Relaxed structures from a DFT study of CH2C(O)CHC(C)O adsorbed on Rh(211)

They can include metastable forms and reference structures, such as a clean host or a free molecule. Learned potentials proposed many of the starting structures, and made any amorphous part.

A slab (C5H3O2Rh72), relaxed in rev-vdW-DF2 with the first 36 atoms held:
82
Lattice="10.4379 0 0 -2.0876 10.227 0 0 0 25" pbc="T T F"
Rh 9.394 0.852 6
Rh 7.307 2.557 6
Rh 5.219 4.261 6
Rh 3.131 5.966 6
Rh 1.044 7.67 6
Rh -1.044 9.375 6
Rh 3.479 0 6.778
Rh 1.392 1.704 6.778
Rh -0.696 3.409 6.778
Rh 7.654 5.114 6.778
Rh 5.567 6.818 6.778
Rh 3.479 8.523 6.778
Rh 5.915 0.852 7.556
Rh 3.827 2.557 7.556
Rh 1.74 4.261 7.556
Rh -0.348 5.966 7.556
Rh 8.002 7.67 7.556
Rh 5.915 9.375 7.556
Rh 0 0 8.334
Rh 8.35 1.704 8.334
Rh 6.263 3.409 8.334
Rh 4.175 5.114 8.334
Rh 2.088 6.818 8.334
Rh 0 8.523 8.334
Rh 2.436 0.852 9.112
Rh 0.348 2.557 9.112
Rh 8.698 4.261 9.112
Rh 6.611 5.966 9.112
Rh 4.523 7.67 9.112
Rh 2.436 9.375 9.112
Rh 6.959 0 9.89
Rh 4.871 1.704 9.89
Rh 2.783 3.409 9.89
Rh 0.696 5.114 9.89
Rh -1.392 6.818 9.89
Rh 6.959 8.523 9.89
Rh 9.393 0.825 10.636
Rh 7.301 2.54 10.632
Rh 5.198 4.26 10.617
Rh 3.113 5.96 10.641
Rh 1.039 7.673 10.635
Rh -1.052 9.361 10.655
Rh 1.374 1.682 11.406
Rh 9.72 3.384 11.414
Rh 7.637 5.096 11.42
Rh 5.553 6.791 11.421
Rh 3.465 8.505 11.4
Rh 1.374 10.207 11.404
Rh 5.905 0.834 12.181
Rh 3.836 2.561 12.177
Rh 1.742 4.268 12.186
Rh -0.345 5.975 12.168
Rh 7.982 7.65 12.194
Rh 5.915 9.388 12.197
Rh 0.001 0.004 13.032
Rh 6.249 3.401 12.991
Rh 4.157 5.116 12.963
Rh 2.08 6.828 13.028
Rh -0.003 8.521 13.034
Rh 8.367 1.673 13.087
Rh 2.44 0.852 13.705
Rh 0.407 2.555 13.725
Rh 4.509 7.68 13.696
Rh 2.421 9.359 13.709
Rh 8.708 4.248 13.816
Rh 6.54 5.934 13.801
Rh 0.657 5.09 14.411
Rh 9.015 6.782 14.414
Rh 6.947 8.478 14.422
Rh 4.826 1.697 14.475
C 7.489 2.832 14.463
Rh 2.795 3.436 14.467
Rh 4.847 10.139 14.504
C 6.837 2.223 15.635
O 5.923 5.082 15.675
C 5.12 4.137 15.976
O 7.349 1.109 16.118
C 5.596 2.749 16.168
C 3.69 4.361 16.163
H 3.408 5.417 16.236
H 3.232 3.721 16.935
H 5.183 2.209 17.03

A slab (C5H3O2Rh72), relaxed in rev-vdW-DF2 with the first 36 atoms held:
82
Lattice="10.4379 0 0 -2.0876 10.227 0 0 0 25" pbc="T T F"
Rh 9.394 0.852 6
Rh 7.307 2.557 6
Rh 5.219 4.261 6
Rh 3.131 5.966 6
Rh 1.044 7.67 6
Rh -1.044 9.375 6
Rh 3.479 0 6.778
Rh 1.392 1.704 6.778
Rh -0.696 3.409 6.778
Rh 7.654 5.114 6.778
Rh 5.567 6.818 6.778
Rh 3.479 8.523 6.778
Rh 5.915 0.852 7.556
Rh 3.827 2.557 7.556
Rh 1.74 4.261 7.556
Rh -0.348 5.966 7.556
Rh 8.002 7.67 7.556
Rh 5.915 9.375 7.556
Rh 0 0 8.334
Rh 8.35 1.704 8.334
Rh 6.263 3.409 8.334
Rh 4.175 5.114 8.334
Rh 2.088 6.818 8.334
Rh 0 8.523 8.334
Rh 2.436 0.852 9.112
Rh 0.348 2.557 9.112
Rh 8.698 4.261 9.112
Rh 6.611 5.966 9.112
Rh 4.523 7.67 9.112
Rh 2.436 9.375 9.112
Rh 6.959 0 9.89
Rh 4.871 1.704 9.89
Rh 2.783 3.409 9.89
Rh 0.696 5.114 9.89
Rh -1.392 6.818 9.89
Rh 6.959 8.523 9.89
Rh 7.301 2.547 10.649
Rh 3.123 5.95 10.639
Rh 1.041 7.657 10.644
Rh 9.384 0.839 10.652
Rh 5.211 4.252 10.653
Rh -1.051 9.363 10.652
Rh 1.387 1.672 11.418
Rh 9.724 3.385 11.402
Rh 7.631 5.092 11.397
Rh 5.545 6.799 11.393
Rh 3.448 8.509 11.422
Rh 1.365 10.201 11.432
Rh 5.9 0.862 12.193
Rh 3.836 2.546 12.195
Rh 1.744 4.252 12.165
Rh -0.377 5.955 12.161
Rh 8 7.664 12.184
Rh 5.909 9.38 12.177
Rh 8.345 1.717 13.033
Rh 6.262 3.414 13.037
Rh 4.177 5.118 13.026
Rh 8.349 10.205 13.017
Rh 2.126 6.838 13.079
Rh 0.005 8.508 13.053
Rh 0.308 2.531 13.671
Rh 8.675 4.251 13.699
Rh 6.598 5.946 13.689
Rh 4.549 7.658 13.7
Rh 2.386 0.893 13.808
Rh 2.45 9.401 13.785
Rh 2.714 3.447 14.408
Rh 0.674 5.071 14.429
Rh 6.921 8.473 14.411
Rh 4.908 10.187 14.417
Rh 4.891 1.723 14.455
Rh 8.992 6.817 14.52
C 0.728 7.088 14.505
C 0.624 8.038 15.6
C 1.7 9.058 15.769
C 2.064 0.703 15.918
C 3.422 0.228 16.038
H -0.827 10.208 16.078
O 4.386 1.074 16.327
O -0.448 7.97 16.279
H 2.59 8.699 16.304
H 1.893 1.681 16.385

A slab (C5H3O2Rh72), relaxed in rev-vdW-DF2 with the first 36 atoms held:
82
Lattice="10.4379 0 0 -2.0876 10.227 0 0 0 25" pbc="T T F"
Rh 9.394 0.852 6
Rh 7.307 2.557 6
Rh 5.219 4.261 6
Rh 3.131 5.966 6
Rh 1.044 7.67 6
Rh -1.044 9.375 6
Rh 3.479 0 6.778
Rh 1.392 1.704 6.778
Rh -0.696 3.409 6.778
Rh 7.654 5.114 6.778
Rh 5.567 6.818 6.778
Rh 3.479 8.523 6.778
Rh 5.915 0.852 7.556
Rh 3.827 2.557 7.556
Rh 1.74 4.261 7.556
Rh -0.348 5.966 7.556
Rh 8.002 7.67 7.556
Rh 5.915 9.375 7.556
Rh 0 0 8.334
Rh 8.35 1.704 8.334
Rh 6.263 3.409 8.334
Rh 4.175 5.114 8.334
Rh 2.088 6.818 8.334
Rh 0 8.523 8.334
Rh 2.436 0.852 9.112
Rh 0.348 2.557 9.112
Rh 8.698 4.261 9.112
Rh 6.611 5.966 9.112
Rh 4.523 7.67 9.112
Rh 2.436 9.375 9.112
Rh 6.959 0 9.89
Rh 4.871 1.704 9.89
Rh 2.783 3.409 9.89
Rh 0.696 5.114 9.89
Rh -1.392 6.818 9.89
Rh 6.959 8.523 9.89
Rh 9.398 0.833 10.618
Rh 7.296 2.546 10.64
Rh 5.194 4.254 10.637
Rh 1.048 7.666 10.635
Rh -1.048 9.355 10.645
Rh 3.122 5.957 10.652
Rh 1.366 1.686 11.423
Rh 9.729 3.388 11.423
Rh 7.634 5.088 11.415
Rh 5.549 6.795 11.4
Rh 3.464 8.503 11.403
Rh 1.374 10.21 11.402
Rh 5.898 0.84 12.179
Rh 3.84 2.559 12.194
Rh 1.726 4.24 12.186
Rh -0.339 5.97 12.166
Rh 7.999 7.676 12.197
Rh 5.918 9.378 12.171
Rh 8.36 1.683 13.013
Rh 4.179 5.115 13.034
Rh 2.088 6.815 13.037
Rh 0.008 8.517 13.028
Rh -2.08 10.218 12.962
Rh 6.228 3.419 13.086
Rh 2.445 0.846 13.698
Rh 6.598 6.02 13.72
Rh 4.526 7.668 13.696
Rh 2.414 9.355 13.707
Rh 8.694 4.261 13.817
Rh 0.337 2.489 13.865
Rh 2.749 3.39 14.42
Rh 0.67 5.08 14.411
Rh 9.033 6.772 14.41
Rh 4.793 1.658 14.504
C 7.531 2.8 14.462
Rh 6.98 8.536 14.482
Rh 4.862 10.163 14.457
C 7.087 2.017 15.626
C -0.155 1.861 15.891
C 9.351 0.75 15.952
O 7.709 9.766 15.993
C 7.886 0.904 16.1
O 5.9 2.268 16.135
H 0.83 1.567 16.277
H -0.546 2.784 16.339
H 7.476 0.345 16.954

A slab (C5H3O2Rh72), relaxed in rev-vdW-DF2 with the first 36 atoms held:
82
Lattice="10.4379 0 0 -2.0876 10.227 0 0 0 25" pbc="T T F"
Rh 9.394 0.852 6
Rh 7.307 2.557 6
Rh 5.219 4.261 6
Rh 3.131 5.966 6
Rh 1.044 7.67 6
Rh -1.044 9.375 6
Rh 3.479 0 6.778
Rh 1.392 1.704 6.778
Rh -0.696 3.409 6.778
Rh 7.654 5.114 6.778
Rh 5.567 6.818 6.778
Rh 3.479 8.523 6.778
Rh 5.915 0.852 7.556
Rh 3.827 2.557 7.556
Rh 1.74 4.261 7.556
Rh -0.348 5.966 7.556
Rh 8.002 7.67 7.556
Rh 5.915 9.375 7.556
Rh 0 0 8.334
Rh 8.35 1.704 8.334
Rh 6.263 3.409 8.334
Rh 4.175 5.114 8.334
Rh 2.088 6.818 8.334
Rh 0 8.523 8.334
Rh 2.436 0.852 9.112
Rh 0.348 2.557 9.112
Rh 8.698 4.261 9.112
Rh 6.611 5.966 9.112
Rh 4.523 7.67 9.112
Rh 2.436 9.375 9.112
Rh 6.959 0 9.89
Rh 4.871 1.704 9.89
Rh 2.783 3.409 9.89
Rh 0.696 5.114 9.89
Rh -1.392 6.818 9.89
Rh 6.959 8.523 9.89
Rh 7.3 2.547 10.649
Rh -1.052 9.366 10.647
Rh 9.387 0.838 10.652
Rh 5.209 4.253 10.654
Rh 3.118 5.955 10.652
Rh 1.036 7.663 10.65
Rh 1.387 1.67 11.418
Rh 9.727 3.378 11.399
Rh 7.634 5.09 11.397
Rh 5.545 6.797 11.391
Rh 3.446 8.504 11.421
Rh 1.368 10.201 11.433
Rh -0.359 5.947 12.149
Rh 5.905 0.865 12.186
Rh 3.828 2.542 12.201
Rh 1.742 4.252 12.177
Rh 8.001 7.662 12.173
Rh 5.908 9.379 12.172
Rh 8.348 1.713 13.031
Rh 6.262 3.411 13.033
Rh 4.158 5.112 13.028
Rh 8.348 10.205 13.019
Rh 2.091 6.842 13.102
Rh 0.014 8.506 13.066
Rh 0.318 2.528 13.681
Rh 8.678 4.244 13.692
Rh 6.58 5.939 13.686
Rh 4.555 7.648 13.695
Rh 2.382 0.849 13.802
Rh 2.491 9.394 13.768
Rh 4.885 1.726 14.447
Rh 2.705 3.425 14.416
Rh 0.659 5.094 14.435
Rh 9.016 6.781 14.434
Rh 6.942 8.46 14.407
Rh 4.929 10.188 14.414
C 0.629 7.195 14.596
C 2.033 8.984 15.79
C 2.124 0.365 15.865
C 1.162 7.745 15.877
C 3.538 0.09 15.991
H -0.645 9.739 15.96
O 4.36 1.071 16.299
H 1.791 1.265 16.392
H 2.953 8.857 16.378
O 0.973 7.188 16.951

A slab (C5H3O2Rh72), relaxed in rev-vdW-DF2 with the first 36 atoms held:
82
Lattice="10.4379 0 0 -2.0876 10.227 0 0 0 25" pbc="T T F"
Rh 9.394 0.852 6
Rh 7.307 2.557 6
Rh 5.219 4.261 6
Rh 3.131 5.966 6
Rh 1.044 7.67 6
Rh -1.044 9.375 6
Rh 3.479 0 6.778
Rh 1.392 1.704 6.778
Rh -0.696 3.409 6.778
Rh 7.654 5.114 6.778
Rh 5.567 6.818 6.778
Rh 3.479 8.523 6.778
Rh 5.915 0.852 7.556
Rh 3.827 2.557 7.556
Rh 1.74 4.261 7.556
Rh -0.348 5.966 7.556
Rh 8.002 7.67 7.556
Rh 5.915 9.375 7.556
Rh 0 0 8.334
Rh 8.35 1.704 8.334
Rh 6.263 3.409 8.334
Rh 4.175 5.114 8.334
Rh 2.088 6.818 8.334
Rh 0 8.523 8.334
Rh 2.436 0.852 9.112
Rh 0.348 2.557 9.112
Rh 8.698 4.261 9.112
Rh 6.611 5.966 9.112
Rh 4.523 7.67 9.112
Rh 2.436 9.375 9.112
Rh 6.959 0 9.89
Rh 4.871 1.704 9.89
Rh 2.783 3.409 9.89
Rh 0.696 5.114 9.89
Rh -1.392 6.818 9.89
Rh 6.959 8.523 9.89
Rh 5.208 4.245 10.646
Rh 3.125 5.955 10.646
Rh 9.387 0.842 10.653
Rh 7.294 2.539 10.658
Rh 1.037 7.656 10.651
Rh -1.056 9.358 10.655
Rh 1.374 1.681 11.398
Rh 9.722 3.385 11.399
Rh 7.634 5.097 11.392
Rh 5.542 6.795 11.412
Rh 3.467 8.493 11.421
Rh 1.376 10.203 11.394
Rh 5.916 0.846 12.19
Rh 3.824 2.555 12.185
Rh 1.724 4.25 12.156
Rh -0.355 5.963 12.179
Rh 7.987 7.679 12.201
Rh 5.918 9.384 12.19
Rh -0.002 0.005 13.032
Rh 8.346 1.694 13.042
Rh 6.247 3.403 13.027
Rh 0.005 8.505 13.023
Rh 4.163 5.127 13.073
Rh 2.117 6.824 13.087
Rh 2.41 0.833 13.691
Rh 0.338 2.537 13.698
Rh 8.668 4.223 13.682
Rh 6.655 5.918 13.685
Rh 2.389 9.405 13.688
Rh 4.593 7.679 13.754
Rh 4.799 1.681 14.417
Rh 0.678 5.083 14.441
Rh 9.051 6.739 14.412
Rh 2.76 3.408 14.45
Rh 7.022 8.529 14.462
Rh 4.781 10.206 14.491
C 2.719 5.498 14.625
C 4.501 6.885 15.72
H 5.217 6.048 15.803
C 3.082 6.414 15.772
C 5.067 8.145 16.198
O 6.377 8.161 16.352
C 4.32 9.367 16.411
O 2.255 6.76 16.611
H 3.248 9.241 16.594
H 4.82 10.081 17.078
